Relaxed structures: amorphous SiO2/HfO2 with an oxide layer of 75% W and 25% Mg

Each slab has the added oxide between SiO2 below and HfO2 above. Learned potentials melted, quenched and relaxed it. DFT then relaxed only its middle, for up to 12 steps.

A slab (Hf24Mg2O116Si24W6), relaxed in r2SCAN:
172
Lattice="10.5 0 0 0 10.5 0 0 0 30" pbc="T T F"
O 4.412 6.795 5.196
O 7.144 5.593 5.298
O 6.762 8.245 5.336
O 9.366 8.758 5.345
O 7.743 0.365 5.53
O 1.712 7.989 5.527
O 1.966 5.513 5.732
Si 6.051 6.814 5.711
O 9.973 4.476 5.779
Si 2.872 6.86 5.917
Si 7.913 9.271 5.925
O 7.751 3.126 6.075
Si 8.308 4.665 6.101
O 5.55 1.588 6.206
Si 0.274 8.526 6.164
Si 7.18 1.645 6.405
Si 0.908 4.649 6.638
O 0.64 10.018 6.655
O 3.124 0.401 6.757
O 1.903 3.441 7.161
Si 4.538 0.977 7.324
O 5.881 6.712 7.323
O 10.245 7.582 7.364
O 8.402 5.485 7.498
O 3.268 7.054 7.495
Si 1.796 0.036 7.627
O 7.734 9.245 7.574
O 4.245 4.676 7.699
O 7.498 1.3 7.983
O 0.429 5.288 8.071
Si 4.544 6.226 8.081
Si 9.655 6.299 8.149
Si 3.195 3.532 8.173
O 5.365 10.351 8.174
O 4.045 2.17 8.282
O 1.057 1.199 8.521
Si 6.973 10.341 8.532
O 2.264 9.379 8.672
O 4.583 6.533 9.65
O 2.916 3.997 9.72
O 9.343 6.626 9.68
Si 0.747 1.401 10.074
O 7.303 9.889 10.051
Si 1.802 9.322 10.234
O 9.687 1.044 10.345
O 0.855 2.906 10.554
O 0.311 8.879 10.689
O 1.824 0.37 10.789
Si 4.171 7.548 10.813
O 5.135 8.828 10.847
O 2.705 8.171 10.872
O 7.248 7.314 10.981
Si 2.089 3.797 11.113
Si 8.69 6.573 11.149
Si 6.713 8.845 11.166
O 8.73 5.034 11.671
Si 9.075 1.163 11.831
O 7.472 1.444 11.864
O 1.641 5.046 11.961
O 2.848 2.728 12.161
O 4.305 6.708 12.182
Si 10.276 8.865 12.23
O 9.441 7.477 12.277
O 9.657 2.52 12.549
O 9.481 10.257 12.543
O 6.92 9.287 12.703
O 5.256 2.451 12.948
Si 9.004 3.979 12.877
Si 6.805 2.137 13.173
O 7.507 3.586 13.445
O 0.88 8.696 13.405
W 3.551 1.682 13.528
O 2.214 0.399 13.601
O 6.296 5.808 13.726
Mg 1.333 5.608 13.766
W 4.714 6.567 13.953
O 4.663 0.32 14.092
O 9.856 4.668 14.059
O 7.198 1.23 14.48
O 3.232 5.714 14.453
O 4.896 8.247 14.479
Si 1.445 9.755 14.547
Hf 6.302 9.81 14.481
O 3.312 2.534 15.011
Mg 6.681 4.564 15.157
O 0.374 0.088 15.365
O 2.318 8.896 15.595
O 0.784 5.723 15.698
O 8.266 3.714 16.005
O 5.337 5.914 15.996
O 7.12 8.826 16.023
W 10.159 4.427 16.119
O 0.622 2.965 16.17
O 5.829 3.135 16.198
O 6.028 0.715 16.747
O 8.986 1.252 16.67
W 7.397 2.039 16.681
O 2.681 0.718 17.097
Hf 4.208 2.065 17.106
Hf 0.566 1.012 17.183
O 3.336 4.015 17.179
O 4.669 9.155 17.319
W 4.211 5.553 17.369
O 3.15 6.948 17.616
Hf 2.7 9.123 17.552
W 6.469 9.042 17.742
O 9.753 4.929 17.776
O 0.759 9.748 18.278
O 6.495 7.439 18.446
O 7.994 9.858 18.38
O 7.352 2.256 18.458
O 0.7 2.161 18.777
O 5.26 5.236 18.755
O 4.57 2.252 18.967
O 1.104 6.233 19.288
O 5.83 9.977 19.424
O 2.915 9.6 19.676
Hf 7.591 0.742 19.831
Hf 9.852 5.339 19.817
O 9.071 3.548 20.124
O 8.242 6.365 20.097
Hf 6.306 6.33 20.334
O 9.47 0.609 20.418
O 4.101 7.264 20.373
Hf 0.911 9.772 20.356
Hf 0.111 2.485 20.633
Hf 2.384 6.129 20.718
Hf 4.901 3.104 20.768
O 3.508 4.435 20.759
Hf 4.613 9.17 20.784
O 6.304 4.44 21.137
O 0.893 4.452 21.131
O 1.447 0.947 21.227
O 6.249 1.259 21.197
O 1.339 8.007 21.215
O 6.325 8.103 21.244
O 5.043 2.716 22.849
O 10.297 2.715 22.825
O 5.043 6.215 22.848
O 10.296 6.214 22.825
O 5.042 9.715 22.849
O 10.296 9.714 22.825
O 2.325 2.708 23.034
O 7.57 2.717 23.032
O 2.324 6.21 23.031
O 7.569 6.215 23.033
O 2.325 9.711 23.034
O 7.568 9.716 23.035
Hf 1.211 0.96 23.313
Hf 6.455 0.966 23.33
Hf 1.211 4.459 23.31
Hf 6.455 4.465 23.331
Hf 1.21 7.96 23.31
Hf 6.455 7.964 23.33
Hf 3.79 2.709 24.432
Hf 9.047 2.714 24.413
Hf 3.789 6.209 24.43
Hf 9.047 6.213 24.412
Hf 3.791 9.709 24.432
Hf 9.046 9.714 24.412
O 5.086 0.963 24.804
O 7.899 0.967 24.847
O 10.338 0.964 24.78
O 2.643 4.46 24.848
O 5.086 4.463 24.806
O 7.901 4.466 24.849
O 10.341 4.461 24.781
O 2.642 7.959 24.848
O 5.086 7.961 24.805
O 7.901 7.964 24.847
O 10.34 7.965 24.779
O 2.642 0.959 24.853

A slab (Hf24Mg2O116Si24W6), relaxed in r2SCAN:
172
Lattice="10.5 0 0 0 10.5 0 0 0 30" pbc="T T F"
O 4.008 6.889 5.231
O 0.987 2.714 5.369
O 1.86 5.415 5.357
O 1.375 8.033 5.415
O 0.278 0.039 5.561
O 5.607 4.732 5.601
O 6.736 7.254 5.616
Si 2.464 6.873 5.828
O 9.162 8.438 5.769
Si 5.41 6.345 5.925
O 5.872 1.86 5.952
Si 0.933 4.253 5.99
O 9.908 4.815 6.096
Si 0.179 8.973 6.068
Si 1.073 1.298 6.221
O 6.916 9.828 6.214
O 2.594 0.757 6.442
Si 6.163 3.413 6.418
O 7.766 3.491 6.437
Si 7.649 8.38 6.407
Si 6.219 0.589 6.949
Si 8.824 4.387 7.236
O 2.664 7.051 7.448
O 1.383 4.031 7.52
O 5.21 6.527 7.524
O 4.829 0.07 7.645
O 0.377 8.959 7.666
O 0.527 1.597 7.75
Si 3.307 0.58 7.897
O 5.564 3.476 7.919
O 8.032 5.595 7.916
O 7.77 8.082 8.017
O 7.292 1.156 8.061
Si 3.836 6.4 8.375
O 3.392 2.081 8.519
Si 0.557 3.048 8.499
O 9.531 3.603 8.477
O 3.46 4.846 8.497
Si 4.21 3.451 8.783
O 2.446 10.055 8.859
Si 8.067 6.804 8.952
Si 1.102 9.172 9.098
Si 7.304 0.932 9.63
O 9.486 6.846 9.725
O 1.453 7.707 9.735
O 4.292 7.005 9.844
O 1.14 3.082 9.982
O 6.914 6.519 10.004
O 8.722 1.506 10.108
O 7.04 9.894 10.067
O 0.087 9.782 10.231
O 4.273 3.596 10.437
O 6.197 1.79 10.459
Si 0.332 6.924 10.614
Si 5.592 6.829 10.85
O 0.938 5.5 11.052
Si 0.587 3.947 11.245
O 9.482 3.751 11.339
Si 9.039 2.208 11.518
Si 6.957 9.464 11.643
O 6.003 8.149 11.729
O 5.338 5.552 11.823
Si 10.182 9.454 11.796
Si 4.59 4.111 11.935
O 10.257 1.272 12.022
O 0.061 7.791 11.97
Si 6.301 1.726 12.097
O 8.552 9.444 12.073
O 6.185 0.147 12.486
O 7.804 2.159 12.535
O 1.187 3.268 12.565
O 5.345 2.87 12.682
O 2.822 0.913 12.836
O 0.777 9.858 12.937
O 3.427 4.425 13.054
W 1.254 1.442 13.247
O 8.326 6.719 13.275
Mg 0.895 8.108 14.038
O 1.718 6.031 14.429
O 2.076 2.71 14.709
O 0.42 0.992 14.802
W 2.661 4.584 14.763
W 8.278 7.188 14.905
O 9.63 8.486 14.944
O 6.666 7.984 15.149
O 7.556 5.471 15.619
O 4.13 5.03 15.654
O 1.543 8.838 15.808
O 9.767 6.173 15.914
O 6.216 2.943 16.121
O 9.666 3.264 16.401
Hf 0.934 2.022 16.465
O 4.221 8.573 16.507
O 2.672 0.654 16.594
O 1.856 4.133 16.556
Mg 5.885 5.096 16.562
O 5.864 0.121 16.899
W 8.938 4.824 16.875
Hf 10.147 9.082 17.02
O 8.282 8.361 17.118
W 2.789 9.439 17.057
O 10.337 0.465 17.205
Hf 6.322 8.474 17.191
W 5.762 1.836 17.391
O 4.191 2.48 17.939
O 7.398 4.546 17.924
O 6.058 6.67 17.873
O 1.387 8.564 18.137
O 9.847 5.343 18.337
Hf 2.773 4.049 18.359
O 1.426 2.429 18.521
O 6.903 1.994 18.763
O 3.438 9.748 18.864
O 4.428 5.144 19.012
O 9.733 9.026 19.249
O 6.451 8.965 19.276
O 1.79 5.47 19.393
Hf 6.569 5.457 19.677
Hf 1.146 8.809 20.122
O 8.083 6.705 20.23
O 8.282 4.05 20.291
Hf 9.816 5.425 20.333
Hf 4.647 9.023 20.317
Hf 8.171 8.984 20.399
Hf 1.557 2.199 20.484
O 2.986 3.491 20.453
O 2.864 7.763 20.513
Hf 3.388 5.793 20.584
O 8.103 0.396 20.725
Hf 7.387 2.296 20.688
O 1.028 0.199 20.844
O 5.313 6.975 20.836
O 0.274 3.637 20.934
O 5.886 3.747 20.904
O 0.2 7.214 20.944
O 5.317 0.198 20.996
O 4.094 1.959 22.541
O 9.345 1.963 22.529
O 4.094 5.459 22.541
O 9.348 5.465 22.526
O 4.09 8.966 22.541
O 9.344 8.973 22.527
O 1.376 1.964 22.732
O 6.622 1.961 22.735
O 1.377 5.461 22.729
O 6.622 5.464 22.727
O 1.373 8.965 22.734
O 6.62 8.964 22.728
Hf 0.26 0.215 23.014
Hf 5.506 0.212 23.024
Hf 0.261 3.711 23.012
Hf 5.509 3.712 23.021
Hf 0.263 7.213 23.01
Hf 5.508 7.213 23.021
Hf 2.846 1.96 24.127
Hf 8.1 1.962 24.117
Hf 2.845 5.458 24.125
Hf 8.098 5.464 24.111
Hf 2.844 8.962 24.127
Hf 8.097 8.964 24.113
O 1.698 0.213 24.548
O 4.142 0.211 24.502
O 6.952 0.21 24.546
O 9.393 0.215 24.49
O 1.698 3.713 24.548
O 4.142 3.708 24.497
O 6.953 3.716 24.542
O 9.393 3.714 24.483
O 1.7 7.21 24.543
O 4.143 7.211 24.497
O 6.954 7.215 24.541
O 9.395 7.216 24.48

A slab (Hf24Mg2O116Si24W6), relaxed in r2SCAN:
172
Lattice="10.5 0 0 0 10.5 0 0 0 30" pbc="T T F"
O 7.545 0.778 5.111
O 10.329 0.141 5.227
O 1.851 8.677 5.339
O 4.796 1.503 5.455
O 2.276 0.732 5.605
O 6.737 3.185 5.623
O 2.401 5.958 5.557
Si 8.825 0.057 5.839
O 4.416 7.71 5.84
O 8.548 8.969 5.834
Si 6.364 1.635 5.868
Si 1.202 10.078 5.932
O 6.147 5.694 6.035
Si 2.773 7.508 5.992
O 2.776 3.269 6.115
Si 3.366 1.736 6.222
Si 2.027 4.667 6.525
O 0.393 4.509 6.571
Si 6.69 4.343 6.735
O 9.346 6.672 6.776
Si 5.548 6.995 6.796
Si 8.456 7.984 7.1
O 8.212 4.478 7.278
O 6.854 7.806 7.308
O 8.913 0.657 7.372
Si 9.656 5.201 7.386
O 6.475 1.238 7.45
O 0.888 9.844 7.523
O 2.497 7.604 7.592
O 3.584 1.217 7.737
O 5.593 3.934 7.878
O 2.55 5.073 8.013
O 4.798 6.534 8.157
Si 7.773 1.135 8.434
O 9.142 8.653 8.405
Si 3.217 6.475 8.503
Si 0.05 9.358 8.825
O 10.115 5.268 8.934
O 8.268 2.514 9.116
Si 3.718 1.301 9.323
Si 5.31 3.69 9.464
O 7.296 0.167 9.625
O 5.102 2.088 9.703
O 0.864 8.286 9.749
O 10.227 0.073 9.881
O 2.455 2.168 9.88
O 3.123 6.799 10.049
O 3.941 4.277 10.098
O 3.795 10.382 10.083
O 6.608 4.19 10.302
Si 7.911 3.241 10.532
Si 10.339 5.063 10.511
Si 2.643 3.522 10.763
O 1.303 4.413 10.784
O 9.172 4.079 11.058
Si 7.209 0.481 11.217
O 10.194 6.493 11.248
Si 0.686 7.782 11.301
Si 9.979 10.422 11.485
O 7.489 2.056 11.551
Si 3.453 7.03 11.631
Si 4.311 10.026 11.593
O 4.236 8.454 11.807
O 5.833 10.491 11.834
O 8.434 10.176 11.868
O 0.194 9.117 12.087
O 10.487 1.327 12.178
O 1.948 7.324 12.181
O 2.956 3.027 12.285
O 4.157 5.83 12.345
O 3.452 0.407 12.662
Si 3.096 1.819 13.352
Mg 5.292 5.132 13.631
O 7.173 4.527 13.847
O 9.585 3.537 13.949
W 10.281 1.89 13.97
O 1.694 1.588 14.174
O 9.755 7.296 14.332
O 9.09 0.756 14.397
O 4.165 2.333 14.464
O 5.501 6.941 14.617
O 1.055 9.617 15.095
W 8.222 4.373 15.289
O 4.855 4.587 15.623
W 0.072 8.146 15.573
O 0.136 2.115 15.957
O 7.89 2.861 16.129
W 4.232 2.896 16.334
O 7.236 5.556 16.266
W 5.476 6.498 16.28
O 9.747 4.622 16.431
Hf 1.335 0.568 16.548
O 1.066 6.978 16.527
O 3.059 1.401 16.664
O 9.341 8.796 16.713
O 3.778 6.842 16.799
O 6.278 7.964 16.995
O 5.616 2.288 17.099
Hf 9.523 2.742 17.589
O 3.356 3.801 17.65
O 1.435 9.479 17.821
Mg 0.172 5.614 17.941
O 10.3 0.892 18.09
Hf 2.485 7.745 18.181
O 5.597 5.422 18.491
O 7.814 0.13 18.639
Hf 6.413 9.161 18.632
O 8.4 5.367 18.687
O 4.349 8.458 18.693
Hf 9.83 9.361 18.661
O 0.305 3.671 18.763
O 2.107 5.84 18.88
O 0.306 7.515 18.998
O 8.17 8.104 19.081
O 7.939 2.911 19.186
O 4.996 0.219 19.438
W 6.997 4.667 19.441
Hf 3.676 4.563 19.499
O 5.431 3.442 20.024
O 2.859 2.868 20.278
O 2.523 8.106 20.34
Hf 8.24 1.175 20.352
O 6.214 8.591 20.62
Hf 4.198 9.115 20.622
O 9.28 9.884 20.634
Hf 4.641 1.669 20.734
Hf 0.82 3.285 20.727
Hf 1.128 6.688 20.763
O 9.966 1.965 21.017
O 6.958 5.619 20.967
O 10.43 5.02 21.074
Hf 8.225 7.96 21.075
O 2.866 5.417 21.204
O 3.217 0.251 21.257
O 6.517 0.988 21.312
O 9.998 7.48 21.546
O 1.233 3.917 22.836
O 4.735 3.917 22.834
O 8.237 3.919 22.832
O 1.226 9.168 22.829
O 4.736 9.167 22.829
O 8.246 9.169 22.829
O 1.234 1.196 23.023
O 4.735 1.192 23.024
O 8.237 1.195 23.02
O 1.232 6.443 23.025
O 4.733 6.442 23.026
O 8.234 6.445 23.021
Hf 2.982 0.081 23.312
Hf 6.487 0.08 23.31
Hf 9.985 0.076 23.314
Hf 2.981 5.328 23.319
Hf 6.484 5.328 23.316
Hf 9.982 5.326 23.316
Hf 1.234 2.661 24.418
Hf 4.735 2.664 24.415
Hf 8.237 2.662 24.414
Hf 1.231 7.915 24.413
Hf 4.734 7.914 24.412
Hf 8.236 7.914 24.412
O 2.984 1.515 24.839
O 6.486 1.515 24.838
O 9.984 1.511 24.841
O 2.984 3.957 24.791
O 6.486 3.956 24.787
O 9.98 3.954 24.79
O 2.982 6.768 24.841
O 6.484 6.767 24.839
O 9.981 6.763 24.841
O 2.98 9.207 24.78
O 6.487 9.207 24.78
O 9.985 9.206 24.791

A slab (Hf24Mg2O116Si24W6), relaxed in r2SCAN:
172
Lattice="10.5 0 0 0 10.5 0 0 0 30" pbc="T T F"
O 3.939 5.173 5.233
O 6.318 6.711 5.21
O 8.316 8.392 5.389
O 9.181 1.003 5.53
O 1.421 1.264 5.464
O 1.202 4.577 5.529
O 3.978 0.631 5.665
O 8.992 4.563 5.727
O 10.44 6.802 5.737
O 5.67 9.144 5.697
O 0.269 9.429 5.665
O 6.534 1.057 5.889
Si 5.37 5.598 5.902
Si 0.126 0.5 6.048
Si 6.825 8.054 5.972
O 6.305 4.277 6.059
Si 2.709 4.539 6.121
Si 9.786 8.22 6.095
Si 10.389 5.257 6.209
Si 5.329 0.082 6.34
Si 2.78 1.459 6.333
O 3.137 3.019 6.418
Si 7.97 1.132 6.612
Si 7.769 4.099 6.717
O 8.038 2.604 7.247
O 4.993 6.322 7.303
O 2.613 5.385 7.505
O 7.034 8.044 7.601
O 0.086 0.824 7.66
O 9.595 8.329 7.711
O 8.042 10.459 7.724
O 2.591 0.856 7.834
O 10.423 5.112 7.844
O 5.168 0.045 7.963
O 7.86 4.992 8.066
Si 3.793 6.082 8.346
Si 8.206 8.943 8.289
Si 1.27 0.757 8.761
Si 9.235 4.966 8.936
O 3.312 7.443 9.069
O 4.375 5.059 9.446
O 1.172 9.859 9.55
Si 5.106 0.27 9.559
O 9.463 3.619 9.84
O 1.284 1.939 9.878
O 8.137 8.88 9.879
O 9.102 6.17 10.005
O 6.606 0.642 10.057
O 4.264 1.592 10.091
O 4.546 9.412 10.297
Si 3.675 8.045 10.544
O 6.649 5.583 10.817
Si 5.059 5.372 10.876
Si 1.092 9.456 11.125
Si 8.129 5.992 11.311
O 4.418 6.817 11.348
Si 9.269 3.32 11.428
O 2.319 8.426 11.362
Si 1.454 1.864 11.489
Si 4.431 2.381 11.534
Si 8.532 8.855 11.462
O 10.151 8.892 11.517
Si 7.057 0.98 11.581
O 8.221 2.115 11.631
O 4.796 3.964 11.65
O 1.278 0.337 11.967
O 2.877 2.358 12.105
O 0.25 2.843 12.111
O 8.74 4.696 12.105
O 8.093 7.411 12.072
O 7.728 10.106 12.138
O 5.67 1.568 12.274
Mg 0.684 3.079 14.318
O 9.374 9.296 14.3
O 10.005 4.569 14.453
O 0.306 1.289 14.82
O 6.295 8.187 15.196
O 1.958 4.038 15.445
W 10.234 10.212 15.459
O 1.284 9.243 15.636
O 8.192 0.915 15.719
O 7.719 5.345 15.669
O 4.588 4.901 15.932
W 9.511 5.229 16.013
O 5.44 0.165 16.106
O 0.316 6.548 16.224
O 6.39 2.822 16.633
O 3.872 8.594 16.596
W 5.668 8.64 16.701
W 6.83 1.083 16.8
W 3.072 4.392 16.759
O 9.685 3.823 17.073
Hf 6.346 4.884 17.106
Hf 1.649 7.87 17.076
O 3.687 2.775 17.179
O 9.789 9.867 17.217
O 2.831 6.285 17.377
O 5.834 6.871 17.505
O 7.071 9.736 17.63
O 8.743 6.355 17.695
O 7.786 1.472 18.54
O 2.169 4.182 18.596
O 7.376 4.299 18.695
O 4.709 4.797 18.673
O 0.299 7.765 18.736
O 2.659 8.542 18.842
O 2.589 1.215 19.035
O 5.156 1.253 18.963
O 10.256 1.454 19.045
O 5.209 8.607 19.038
Hf 9.01 10.3 19.034
Hf 4.141 6.759 19.079
Hf 9.068 3.159 19.214
Hf 3.812 2.919 19.288
O 10.107 4.96 19.351
W 9.218 6.675 19.366
O 8.405 8.376 19.418
Hf 3.848 10.165 19.48
O 2.492 6.46 20.359
Hf 1.197 1.315 20.491
Hf 6.523 1.454 20.507
Hf 1.346 4.718 20.457
O 7.761 6.378 20.466
Hf 1.351 8.3 20.499
Hf 6.62 8.394 20.534
Mg 6.588 4.656 20.601
O 7.633 10.27 20.606
O 10.427 9.963 20.675
O 7.843 2.925 20.767
O 2.477 3.057 20.833
O 5.218 6.727 20.822
O 5.172 3.071 20.881
O 10.469 3.08 20.921
O 2.453 10.032 20.915
O 10.434 6.75 20.984
O 5.173 10.097 21.019
O 1.076 1.329 22.6
O 6.326 1.33 22.602
O 1.077 4.839 22.598
O 6.327 4.835 22.602
O 1.078 8.336 22.599
O 6.327 8.336 22.602
O 3.799 1.339 22.795
O 9.048 1.34 22.795
O 3.799 4.839 22.796
O 9.048 4.839 22.794
O 3.799 8.338 22.795
O 9.05 8.338 22.795
Hf 4.913 3.089 23.088
Hf 10.162 3.091 23.084
Hf 4.914 6.59 23.085
Hf 10.165 6.589 23.083
Hf 4.915 10.089 23.085
Hf 10.165 10.089 23.083
Hf 2.329 1.336 24.184
Hf 7.579 1.336 24.186
Hf 2.328 4.838 24.184
Hf 7.579 4.838 24.186
Hf 2.329 8.337 24.184
Hf 7.58 8.337 24.185
O 1.036 3.09 24.554
O 3.476 3.088 24.612
O 6.286 3.088 24.559
O 8.727 3.09 24.611
O 1.035 6.59 24.556
O 3.476 6.588 24.609
O 6.286 6.592 24.558
O 8.728 6.586 24.61
O 1.035 10.088 24.556
O 3.476 10.088 24.608
O 6.286 10.089 24.558
O 8.727 10.088 24.608

A slab (Hf24Mg2O116Si24W6), relaxed in r2SCAN:
172
Lattice="10.5 0 0 0 10.5 0 0 0 30" pbc="T T F"
O 1.486 5.811 5.097
O 1.448 0.438 5.391
O 2.027 2.975 5.353
O 0.643 8.482 5.453
O 9.312 0.175 5.772
O 3.98 1.221 5.768
O 10.128 4.132 5.85
Si 1.259 4.335 5.81
O 6.756 0.891 5.934
Si 1.515 7.2 6.006
O 5.111 9.277 6.014
Si 0.287 9.986 6.013
Si 2.407 1.551 6.087
O 3.102 7.544 6.22
Si 5.26 0.381 6.339
Si 8.188 0.898 6.746
Si 4.492 8.036 6.898
O 7.865 5.227 7.027
O 8.543 2.497 7.072
Si 9.067 4.085 7.105
O 5.612 6.841 7.093
O 1.867 4.511 7.313
O 0.76 6.857 7.412
O 0.387 9.993 7.636
O 2.063 1.444 7.717
O 5.217 0.581 7.939
Si 6.961 6.324 7.892
O 8.077 10.421 8.091
Si 0.943 5.465 8.233
O 7.754 7.709 8.325
O 10.018 4.666 8.356
O 4.125 8.691 8.355
Si 0.948 0.635 8.637
Si 4.861 9.972 9.048
Si 7.778 9.177 9.052
O 10.105 1.372 9.248
O 6.48 5.455 9.189
O 1.673 5.812 9.598
O 6.286 9.4 9.644
O 1.139 10.28 10.046
O 8.971 9.417 10.145
O 4.143 0.056 10.401
Si 10.03 0.142 10.383
Si 5.898 5.217 10.673
O 4.673 4.147 10.754
Si 1.72 6.24 11.149
O 5.344 6.641 11.185
O 2.808 7.425 11.436
O 0.241 6.725 11.547
O 2.784 2.361 11.668
O 7.127 4.798 11.68
O 9.85 0.756 11.842
Si 3.449 3.773 11.801
O 2.321 4.943 11.897
Si 4.658 10.426 11.94
Si 4.269 7.383 12.116
O 6.093 0.68 12.152
O 4.824 8.867 12.308
O 9.8 8.854 12.868
O 8.571 6.624 13.006
Si 10.104 7.266 12.963
Mg 1.858 1.44 13.075
Si 7.726 5.287 13.097
O 3.675 0.389 13.259
O 4.195 3.94 13.297
Si 9.788 10.409 13.26
Si 6.788 0.765 13.631
O 4.254 6.617 13.565
O 8.305 0.295 13.854
O 8.586 4.191 13.994
O 0.531 0.418 14.089
O 6.673 2.311 14.136
O 0.596 6.875 14.105
O 6.489 5.191 14.221
O 1.441 2.837 14.507
O 5.859 10.302 14.548
W 4.317 5.125 14.697
Si 4.266 10.46 14.785
O 3.471 9.038 15.162
W 7.307 3.662 15.31
O 2.689 5.103 15.255
O 9.025 2.668 15.847
O 5.196 3.801 15.813
Mg 1.002 6.201 15.778
O 4.043 1.1 15.892
W 0.653 2.779 16.047
O 4.704 6.456 16.236
O 9.589 6.811 16.395
O 0.31 4.437 16.451
O 6.953 2.115 16.687
O 7.296 4.771 16.725
W 3.671 8.252 16.85
O 5.321 9.168 16.826
O 10.393 1.084 16.874
O 8.009 10.041 16.965
W 8.585 1.189 17.174
O 2.029 2.603 17.249
O 2.304 7.025 17.242
Hf 5.001 2.016 17.427
O 7.068 7.145 17.629
O 2.793 9.576 17.729
Hf 5.629 5.669 17.88
W 8.901 6.797 17.979
Hf 6.559 9.152 18.384
O 5.348 3.72 18.508
O 4.682 7.611 18.5
O 6.011 0.69 18.62
O 8.807 5.196 18.791
O 0.025 7.287 18.834
O 8.699 1.409 18.926
O 3.257 4.852 19.03
O 3.666 1.399 19.069
O 8.433 8.418 19.058
Hf 2.204 3.048 19.285
O 0.758 4.382 19.544
Hf 1.859 6.312 19.532
Hf 2.192 10.191 19.576
O 1.02 1.488 19.819
O 2.62 8.161 19.886
O 5.704 6.035 20.018
O 5.827 9.339 20.305
O 0.455 9.696 20.413
Hf 5.09 0.899 20.569
Hf 4.744 4.332 20.644
Hf 4.505 7.768 20.586
Hf 9.731 1.009 20.7
Hf 9.659 4.812 20.706
Hf 9.7 8.11 20.7
O 5.826 2.668 20.916
O 9.008 2.901 21.132
O 3.154 3.049 21.094
O 0.549 6.425 21.053
O 3.455 10.144 21.11
O 3.36 6.157 21.181
O 8.506 6.421 21.185
O 8.589 9.914 21.204
O 4.552 1.111 22.805
O 9.799 1.12 22.794
O 4.556 4.613 22.803
O 9.801 4.617 22.797
O 4.556 8.105 22.808
O 9.803 8.114 22.798
O 2.025 1.106 22.989
O 7.272 1.121 22.997
O 2.026 4.605 22.991
O 7.274 4.622 23.002
O 2.03 8.104 22.996
O 7.274 8.117 23.001
Hf 3.142 2.857 23.283
Hf 8.387 2.87 23.282
Hf 3.144 6.354 23.286
Hf 8.389 6.369 23.286
Hf 3.142 9.857 23.288
Hf 8.387 9.87 23.28
Hf 0.552 1.108 24.378
Hf 5.803 1.115 24.391
Hf 0.553 4.606 24.381
Hf 5.803 4.616 24.393
Hf 0.554 8.106 24.382
Hf 5.805 8.113 24.395
O 1.701 2.854 24.804
O 4.509 2.865 24.76
O 6.952 2.867 24.813
O 9.76 2.865 24.754
O 1.698 6.353 24.805
O 4.506 6.357 24.768
O 6.951 6.369 24.819
O 9.758 6.364 24.759
O 1.697 9.856 24.805
O 4.506 9.863 24.767
O 6.949 9.867 24.81
O 9.756 9.869 24.752
